Relaxed surfaces of Ti3AlN (Pm-3m)

Miller indices refer to the conventional cell with roughly a = 4.1 Å. A slab's termination, or an adsorbate's site, needn't be the most stable one. Unless it was free, the lattice is the bulk crystal's, which may come from another functional.

A (100) slab (3 Al, 3 N and 9 Ti atoms), relaxed in RPBE with the first 7 atoms held:
15
Lattice="4.1554 0 0 0 4.1554 0 0 0 25.0885" pbc="T T F"
Al 0 0 6.181
Ti 2.078 2.078 6.152
Ti 2.078 0 8.225
Ti 0 2.078 8.225
N 2.078 2.078 8.173
Al 0 0 10.255
Ti 2.078 2.078 10.255
Ti 2.078 0 12.333
Ti 0 2.078 12.333
N 2.078 2.078 12.333
Al 0 0 14.436
Ti 2.078 2.078 14.41
Ti 2.078 0 16.323
Ti 0 2.078 16.323
N 2.078 2.078 16.649

A (100) slab with H added as an adsorbate (12 Al, 1 H, 12 N and 36 Ti atoms), relaxed in RPBE with the first 28 atoms held:
61
Lattice="8.3108 0 0 0 8.3108 0 0 0 25.0885" pbc="T T F"
Al 0 0 6.181
Al 4.155 0 6.181
Ti 2.078 2.078 6.152
Ti 6.233 2.078 6.152
Al 0 4.155 6.181
Al 4.155 4.155 6.181
Ti 2.078 6.233 6.152
Ti 6.233 6.233 6.152
Ti 2.078 0 8.225
Ti 6.233 0 8.225
Ti 0 2.078 8.225
N 2.078 2.078 8.173
Ti 4.155 2.078 8.225
N 6.233 2.078 8.173
Ti 2.078 4.155 8.225
Ti 6.233 4.155 8.225
Ti 0 6.233 8.225
N 2.078 6.233 8.173
Ti 4.155 6.233 8.225
N 6.233 6.233 8.173
Al 0 0 10.255
Al 4.155 0 10.255
Ti 2.078 2.078 10.255
Ti 6.233 2.078 10.255
Al 0 4.155 10.255
Al 4.155 4.155 10.255
Ti 2.078 6.233 10.255
Ti 6.233 6.233 10.255
Ti 2.065 0 12.286
Ti 6.246 0 12.286
Ti 0 2.065 12.286
N 2.081 2.081 12.336
N 6.23 2.081 12.336
Ti 0 6.246 12.286
N 2.081 6.23 12.336
N 6.23 6.23 12.336
Ti 4.155 2.063 12.389
Ti 2.063 4.155 12.389
Ti 6.248 4.155 12.389
Ti 4.155 6.248 12.389
Al 0 0 14.412
Al 4.155 0 14.438
Ti 2.002 2.002 14.416
Ti 6.308 2.002 14.416
Al 0 4.155 14.438
Al 4.155 4.155 14.409
Ti 2.002 6.308 14.416
Ti 6.308 6.308 14.416
Ti 4.155 2.079 16.256
Ti 2.079 4.155 16.256
Ti 6.231 4.155 16.256
Ti 4.155 6.231 16.256
Ti 2.08 0 16.399
Ti 6.23 0 16.399
Ti 0 2.08 16.399
Ti 0 6.23 16.399
N 2.096 2.096 16.655
N 6.215 2.096 16.655
N 2.096 6.215 16.655
N 6.215 6.215 16.655
H 0 0 17.092

A (100) slab with H added as an adsorbate (12 Al, 1 H, 12 N and 36 Ti atoms), relaxed in RPBE with the first 32 atoms held:
61
Lattice="8.3108 0 0 0 8.3108 0 0 0 25.0885" pbc="T T F"
N 2.078 2.078 5.94
N 6.233 2.078 5.94
N 2.078 6.233 5.94
N 6.233 6.233 5.94
Ti 2.078 0 6.266
Ti 6.233 0 6.266
Ti 0 2.078 6.266
Ti 4.155 2.078 6.266
Ti 2.078 4.155 6.266
Ti 6.233 4.155 6.266
Ti 0 6.233 6.266
Ti 4.155 6.233 6.266
Al 0 0 8.153
Al 4.155 0 8.153
Ti 2.078 2.078 8.178
Ti 6.233 2.078 8.178
Al 0 4.155 8.153
Al 4.155 4.155 8.153
Ti 2.078 6.233 8.178
Ti 6.233 6.233 8.178
Ti 2.078 0 10.255
Ti 6.233 0 10.255
Ti 0 2.078 10.255
N 2.078 2.078 10.255
Ti 4.155 2.078 10.255
N 6.233 2.078 10.255
Ti 2.078 4.155 10.255
Ti 6.233 4.155 10.255
Ti 0 6.233 10.255
N 2.078 6.233 10.255
Ti 4.155 6.233 10.255
N 6.233 6.233 10.255
Al 4.155 0.001 12.31
Ti 2.04 2.082 12.332
Ti 6.27 2.082 12.332
Al 0 4.158 12.339
Al 4.155 4.152 12.32
Ti 2.023 6.223 12.342
Ti 6.287 6.223 12.342
Al 0 8.308 12.333
Ti 4.155 2.039 14.311
Ti 4.155 6.256 14.272
Ti 0 2.095 14.416
N 2.077 2.078 14.404
N 6.234 2.078 14.404
Ti 2.114 4.156 14.385
Ti 6.197 4.156 14.385
N 2.075 6.238 14.436
N 6.236 6.238 14.436
Ti 2.058 8.309 14.369
Ti 6.253 8.309 14.369
Ti 0 6.187 14.454
Al 4.155 4.085 16.329
Al 4.155 0.049 16.375
Ti 2.014 2.037 16.429
Ti 6.297 2.037 16.429
Al 0 4.167 16.44
Ti 2.37 6.213 16.447
Ti 5.941 6.213 16.447
Al 0 8.258 16.415
H 4.155 5.554 17.459

A (100) slab with N added as an adsorbate (12 Al, 13 N and 36 Ti atoms), relaxed in RPBE with the first 28 atoms held:
61
Lattice="8.3108 0 0 0 8.3108 0 0 0 25.0885" pbc="T T F"
Al 0 0 6.181
Al 4.155 0 6.181
Ti 2.078 2.078 6.152
Ti 6.233 2.078 6.152
Al 0 4.155 6.181
Al 4.155 4.155 6.181
Ti 2.078 6.233 6.152
Ti 6.233 6.233 6.152
Ti 2.078 0 8.225
Ti 6.233 0 8.225
Ti 0 2.078 8.225
N 2.078 2.078 8.173
Ti 4.155 2.078 8.225
N 6.233 2.078 8.173
Ti 2.078 4.155 8.225
Ti 6.233 4.155 8.225
Ti 0 6.233 8.225
N 2.078 6.233 8.173
Ti 4.155 6.233 8.225
N 6.233 6.233 8.173
Al 0 0 10.255
Al 4.155 0 10.255
Ti 2.078 2.078 10.255
Ti 6.233 2.078 10.255
Al 0 4.155 10.255
Al 4.155 4.155 10.255
Ti 2.078 6.233 10.255
Ti 6.233 6.233 10.255
Ti 2.047 0 12.252
Ti 6.264 0 12.251
Ti 0 2.047 12.252
N 2.08 2.08 12.339
N 6.231 2.08 12.339
N 2.08 6.231 12.339
N 6.231 6.231 12.339
Ti 0 6.264 12.251
Ti 4.155 2.038 12.431
Ti 2.038 4.155 12.431
Ti 6.273 4.155 12.433
Ti 4.155 6.273 12.433
Al 4.155 0.001 14.439
Ti 1.928 1.928 14.41
Ti 6.383 1.926 14.41
Al 0.001 4.155 14.439
Al 4.155 4.155 14.373
Ti 1.926 6.383 14.41
Ti 6.384 6.384 14.41
Al 0 0 14.457
Ti 4.155 2.084 16.211
Ti 2.084 4.155 16.211
Ti 6.227 4.155 16.208
Ti 4.155 6.227 16.208
Ti 1.96 0 16.644
Ti 6.351 0 16.646
Ti 0 1.96 16.644
N 2.095 2.095 16.624
N 6.215 2.095 16.623
N 2.095 6.215 16.623
N 6.215 6.215 16.622
Ti 0 6.351 16.646
N 0 0 17.165

A (100) slab with N added as an adsorbate (4 Al, 5 N and 12 Ti atoms), relaxed in RPBE with the first 10 atoms held:
21
Lattice="4.1554 4.1554 0 -4.1554 4.1554 0 0 0 20.9331" pbc="T T F"
Ti -2.078 2.078 6.132
Ti 2.078 2.078 6.132
Al 0 0 6.158
Al 0 4.155 6.158
N -2.078 2.078 8.178
Ti 0 2.078 8.178
N 2.078 2.078 8.178
Ti -2.078 4.155 8.178
Ti 2.078 4.155 8.178
Ti 0 6.233 8.178
Al 0.002 0.002 10.26
Ti 2.079 2.079 10.266
Al -0.002 4.153 10.325
Ti 2.076 6.231 10.266
Ti 0.001 1.964 12.369
Ti -2.191 4.156 12.369
Ti 2.195 4.156 12.369
Ti 0.001 6.35 12.369
N -2.077 2.078 12.489
N 2.079 2.079 12.49
N 0.002 0.002 12.792

A (100) slab with Cl added as an adsorbate (12 Al, 1 Cl, 12 N and 36 Ti atoms), relaxed in RPBE with the first 28 atoms held:
61
Lattice="8.3108 0 0 0 8.3108 0 0 0 25.0885" pbc="T T F"
Al 0 0 6.181
Al 4.155 0 6.181
Ti 2.078 2.078 6.152
Ti 6.233 2.078 6.152
Al 0 4.155 6.181
Al 4.155 4.155 6.181
Ti 2.078 6.233 6.152
Ti 6.233 6.233 6.152
Ti 2.078 0 8.225
Ti 6.233 0 8.225
Ti 0 2.078 8.225
N 2.078 2.078 8.173
Ti 4.155 2.078 8.225
N 6.233 2.078 8.173
Ti 2.078 4.155 8.225
Ti 6.233 4.155 8.225
Ti 0 6.233 8.225
N 2.078 6.233 8.173
Ti 4.155 6.233 8.225
N 6.233 6.233 8.173
Al 0 0 10.255
Al 4.155 0 10.255
Ti 2.078 2.078 10.255
Ti 6.233 2.078 10.255
Al 0 4.155 10.255
Al 4.155 4.155 10.255
Ti 2.078 6.233 10.255
Ti 6.233 6.233 10.255
Ti 0 2.105 12.264
N 2.081 2.075 12.337
N 6.23 2.075 12.337
Ti 2.05 4.155 12.264
Ti 6.261 4.155 12.264
Ti 0 6.205 12.264
N 2.081 6.236 12.337
N 6.23 6.236 12.337
Ti 2.046 0 12.41
Ti 6.265 0 12.41
Ti 4.155 2.109 12.41
Ti 4.155 6.201 12.41
Al 0 0 14.428
Al 4.155 0 14.365
Ti 1.96 2.195 14.412
Ti 6.351 2.195 14.412
Al 4.155 4.155 14.428
Ti 1.96 6.116 14.412
Ti 6.351 6.116 14.412
Al 0 4.155 14.465
Ti 2.085 0 16.198
Ti 6.226 0 16.198
Ti 4.155 2.07 16.198
Ti 4.155 6.24 16.198
Ti 0 2.045 16.464
Ti 2.111 4.155 16.464
Ti 6.2 4.155 16.464
Ti 0 6.266 16.464
N 2.116 2.04 16.633
N 6.195 2.04 16.633
N 2.116 6.271 16.633
N 6.195 6.271 16.633
Cl 0 4.155 18.138

A (100) slab with Cl added as an adsorbate (12 Al, 1 Cl, 12 N and 36 Ti atoms), relaxed in RPBE with the first 32 atoms held:
61
Lattice="8.3108 0 0 0 8.3108 0 0 0 25.0885" pbc="T T F"
N 2.078 2.078 5.94
N 6.233 2.078 5.94
N 2.078 6.233 5.94
N 6.233 6.233 5.94
Ti 2.078 0 6.266
Ti 6.233 0 6.266
Ti 0 2.078 6.266
Ti 4.155 2.078 6.266
Ti 2.078 4.155 6.266
Ti 6.233 4.155 6.266
Ti 0 6.233 6.266
Ti 4.155 6.233 6.266
Al 0 0 8.153
Al 4.155 0 8.153
Ti 2.078 2.078 8.178
Ti 6.233 2.078 8.178
Al 0 4.155 8.153
Al 4.155 4.155 8.153
Ti 2.078 6.233 8.178
Ti 6.233 6.233 8.178
Ti 2.078 0 10.255
Ti 6.233 0 10.255
Ti 0 2.078 10.255
N 2.078 2.078 10.255
Ti 4.155 2.078 10.255
N 6.233 2.078 10.255
Ti 2.078 4.155 10.255
Ti 6.233 4.155 10.255
Ti 0 6.233 10.255
N 2.078 6.233 10.255
Ti 4.155 6.233 10.255
N 6.233 6.233 10.255
Al 0.001 0 12.323
Al 4.157 0 12.334
Ti 2.104 2.081 12.343
Ti 6.211 2.083 12.333
Al 0.006 4.155 12.321
Al 4.152 4.155 12.334
Ti 2.104 6.229 12.343
Ti 6.211 6.227 12.333
Ti 0.001 2.095 14.342
Ti 0.001 6.216 14.342
Ti 2.081 0 14.367
Ti 6.242 0 14.357
N 2.071 2.08 14.429
Ti 4.151 2.063 14.416
N 6.229 2.078 14.399
Ti 2.101 4.155 14.383
Ti 6.242 4.155 14.373
N 2.071 6.231 14.429
Ti 4.151 6.247 14.416
N 6.229 6.233 14.399
Al 4.2 0 16.302
Al 8.266 0 16.348
Ti 2.061 1.958 16.448
Ti 6.317 2.172 16.413
Al 0.06 4.155 16.397
Al 4.151 4.155 16.418
Ti 6.317 6.139 16.413
Ti 2.061 6.353 16.448
Cl 3.092 0 18.396
